Relaxed structures: P-6m2 WC(11-20) on P63/mmc Co(0001)

3 cells of WC(11-20) on 8 of Co(0001), with [1-100] along [11-20]; the film is strained by +0.5% and −2.0% in the plane and +0.4% along its normal. The learned potential PET-MAD placed the film on the substrate, for up to three pairs of terminations. DFT then relaxed up to 6 Å on each side of the interface, with the rest of the substrate held and the rest of the film rigid, and the same atoms of each slab alone.

The interface (24 C, 48 Co and 24 W atoms), relaxed in r2SCAN+rVV10:
96
Lattice="4.9325 0 0 0 8.5434 0 0 0 35.84" pbc="T T F"
Co 0 1.424 6.881
Co 2.466 1.424 6.881
Co 1.233 3.56 6.881
Co 3.699 3.56 6.881
Co 0 5.696 6.881
Co 2.466 5.696 6.881
Co 1.233 7.831 6.881
Co 3.699 7.831 6.881
Co 1.233 0.712 8.882
Co 3.699 0.712 8.882
Co 0 2.848 8.882
Co 2.466 2.848 8.882
Co 1.233 4.984 8.882
Co 3.699 4.984 8.882
Co 0 7.119 8.882
Co 2.466 7.119 8.882
Co 0 1.424 10.884
Co 2.466 1.424 10.884
Co 1.233 3.56 10.884
Co 3.699 3.56 10.884
Co 0 5.696 10.884
Co 2.466 5.696 10.884
Co 1.233 7.831 10.884
Co 3.699 7.831 10.884
Co 1.252 4.961 12.792
Co 0.001 7.154 12.848
Co 1.23 0.707 12.852
Co 3.69 0.73 12.905
Co 0.026 2.844 12.873
Co 2.453 2.84 12.857
Co 3.705 4.988 12.871
Co 2.461 7.116 12.893
Co 0.128 5.783 14.716
Co 3.669 3.48 14.79
Co 1.216 3.671 14.93
Co 2.51 5.696 14.915
Co 3.736 7.836 14.902
Co 4.918 1.403 14.977
Co 2.376 1.48 14.976
Co 1.303 7.923 14.999
Co 4.089 4.899 16.522
Co 3.539 0.653 16.846
Co 0.061 7.021 16.811
Co 0.157 2.8 16.865
Co 2.55 2.972 16.907
Co 2.47 6.988 16.926
Co 1.107 0.634 17.498
Co 1.48 4.971 17.531
C 2.412 0.69 18.904
C 2.378 3.571 18.903
W 3.955 4.974 18.899
C 2.385 6.371 18.909
W 3.942 2.122 18.953
W 3.969 7.82 18.953
W 1.503 2.122 20.29
C 4.797 3.551 20.327
W 1.506 4.972 20.297
C 4.802 6.391 20.329
W 1.512 7.822 20.294
C 4.795 0.702 20.362
C 2.315 0.701 21.774
W 3.969 2.125 21.801
C 2.314 3.547 21.77
W 3.974 4.972 21.793
C 2.318 6.396 21.772
W 3.969 7.819 21.801
C 4.788 0.701 23.249
W 1.504 2.125 23.231
C 4.788 3.551 23.245
W 1.504 4.972 23.233
C 4.789 6.394 23.245
W 1.505 7.82 23.232
C 2.317 0.7 24.696
W 3.97 2.125 24.7
C 2.317 3.548 24.696
W 3.97 4.973 24.7
C 2.317 6.396 24.696
W 3.97 7.821 24.7
W 1.511 2.124 26.149
W 1.511 4.972 26.149
W 1.511 7.82 26.149
C 4.786 0.699 26.151
C 4.786 3.547 26.151
C 4.786 6.394 26.151
C 2.33 0.698 27.626
C 2.33 3.546 27.626
C 2.33 6.394 27.626
W 3.977 2.125 27.654
W 3.977 4.973 27.654
W 3.977 7.821 27.654
C 4.902 0.697 28.934
C 4.902 3.545 28.934
C 4.902 6.393 28.934
W 1.421 2.123 28.973
W 1.421 4.971 28.973
W 1.421 7.819 28.973

The strained slab of P-6m2 WC(11-20) alone (24 C and 24 W atoms), relaxed in r2SCAN+rVV10:
48
Lattice="4.9325 0 0 0 8.5434 0 0 0 23.04" pbc="T T F"
W 3.947 2.128 6.514
W 3.947 4.976 6.514
W 3.947 7.824 6.514
C 2.497 0.704 6.556
C 2.497 3.552 6.556
C 2.497 6.4 6.556
C 4.854 0.705 7.874
W 1.561 2.128 7.867
C 4.854 3.552 7.874
W 1.561 4.976 7.867
C 4.854 6.4 7.874
W 1.561 7.824 7.867
C 2.373 0.705 9.342
W 4.027 2.128 9.347
C 2.373 3.552 9.342
W 4.027 4.976 9.347
C 2.373 6.4 9.342
W 4.027 7.824 9.347
C 4.839 0.705 10.802
W 1.553 2.128 10.792
C 4.839 3.553 10.802
W 1.553 4.976 10.792
C 4.839 6.4 10.802
W 1.553 7.824 10.792
C 2.368 0.704 12.253
W 4.021 2.129 12.256
C 2.368 3.552 12.253
W 4.021 4.977 12.256
C 2.368 6.399 12.253
W 4.021 7.825 12.256
C 4.837 0.703 13.707
W 1.561 2.128 13.705
C 4.837 3.55 13.707
W 1.561 4.976 13.705
C 4.837 6.398 13.707
W 1.561 7.824 13.705
C 2.381 0.702 15.182
W 4.028 2.129 15.21
C 2.381 3.55 15.182
W 4.028 4.977 15.21
C 2.381 6.398 15.182
W 4.028 7.824 15.21
C 0.019 0.701 16.491
W 1.471 2.127 16.529
C 0.019 3.549 16.491
W 1.471 4.975 16.529
C 0.019 6.397 16.491
W 1.471 7.822 16.529
